Relaxed point defects in FeAsO4 (P3121)

Each is one defect in a periodic cell, named by the atoms that it adds and removes. Nearby atoms may have rearranged, and its site needn't be the most stable one. Unless it was free, the lattice is the bulk crystal's, which may come from another functional.

One O vacancy (As18Fe18O71), relaxed in r2SCAN+U:
107
Lattice="0 -8.8919 0 -7.7006 4.4459 0 0 0 -23.2331" pbc="T T T"
Fe -3.741 -6.448 -23.228
Fe -6.319 -2.006 -23.214
Fe -1.171 -2.002 -23.229
O -1.992 -6.248 -22.611
O -4.565 -1.78 -22.613
O -7.119 2.642 -22.622
O -7.276 -2.654 -21.729
O -2.134 -2.646 -21.749
O -4.694 1.798 -21.742
As -1.179 -6.865 -21.267
As -3.738 -2.422 -21.29
As -6.3 2.013 -21.287
O -4.368 -3.913 -20.834
O -6.917 0.523 -20.815
O -1.809 0.547 -20.774
O -1.338 -5.792 -19.978
O -3.891 -1.386 -19.97
O -6.464 3.07 -19.984
Fe -5.443 -4.388 -19.368
Fe -0.286 -4.387 -19.336
Fe -2.887 0.046 -19.314
O -6.492 -2.983 -18.728
O -1.279 -2.937 -18.713
O -3.999 1.421 -18.696
O -4.384 -4.881 -17.897
O -6.948 -0.455 -17.861
O -1.846 -0.442 -17.827
As -3.813 -6.388 -17.414
As -6.321 -1.946 -17.407
As -1.179 -1.922 -17.368
O -2.182 -6.217 -17.026
O -4.716 -1.743 -16.955
O -7.297 2.807 -16.876
O -7.149 -2.588 -16.079
O -2.007 -2.631 -16.081
O -4.607 1.949 -16.039
Fe -1.243 -6.909 -15.569
Fe -3.773 -2.453 -15.482
Fe -6.336 2.224 -15.355
O -1.9 0.376 -14.882
O -7.005 0.53 -14.878
O -4.571 -3.956 -14.779
O -1.273 -5.717 -14.12
O -3.842 -1.309 -13.977
O -6.499 3.362 -13.883
As -0.242 -4.492 -13.612
As -2.851 -0.022 -13.545
As -5.529 -4.2 -13.362
O -3.832 1.256 -13.074
O -1.205 -3.286 -12.958
O -6.881 -0.659 -12.445
O -1.825 -0.418 -12.262
O -4.402 -4.829 -12.219
Fe -6.19 -2.181 -11.694
Fe -3.709 -6.424 -11.642
Fe -1.108 -2.01 -11.598
O -1.924 -6.286 -11.058
O -4.496 -1.893 -11.017
O -7.054 2.614 -10.99
O -7.224 -2.854 -10.305
O -2.056 -2.673 -10.11
O -4.615 1.773 -10.132
As -1.102 -6.985 -9.771
As -3.667 -2.499 -9.669
As -6.219 1.964 -9.676
O -1.748 0.435 -9.278
O -4.27 -3.993 -9.193
O -6.839 0.459 -9.245
O -1.155 -5.959 -8.437
O -3.86 -1.427 -8.383
O -6.391 2.989 -8.346
Fe -0.202 -4.495 -7.782
Fe -2.785 -0.022 -7.774
Fe -5.345 -4.486 -7.728
O -6.388 -3.058 -7.135
O -1.269 -3.098 -7.143
O -3.817 1.396 -7.133
O -6.866 -0.522 -6.287
O -1.724 -0.545 -6.317
O -4.297 -4.971 -6.25
As -3.677 -6.47 -5.801
As -6.245 -2.013 -5.818
As -1.116 -2.04 -5.837
O -2.07 -6.257 -5.354
O -4.641 -1.794 -5.36
O -7.214 2.623 -5.373
O -7.07 -2.655 -4.495
O -1.947 -2.661 -4.508
O -4.51 1.775 -4.486
Fe -1.117 -6.897 -3.865
Fe -3.691 -2.447 -3.873
Fe -6.265 1.995 -3.875
O -4.423 -4.044 -3.246
O -6.982 0.393 -3.242
O -1.846 0.393 -3.246
O -1.25 -5.723 -2.405
O -3.811 -1.277 -2.408
O -6.389 3.176 -2.418
As -5.41 -4.435 -1.936
As -0.271 -4.439 -1.931
As -2.835 0.009 -1.934
O -6.403 -3.159 -1.468
O -1.265 -3.158 -1.48
O -3.828 1.288 -1.478
O -4.444 -4.833 -0.612
O -7.014 -0.387 -0.602
O -1.872 -0.383 -0.606
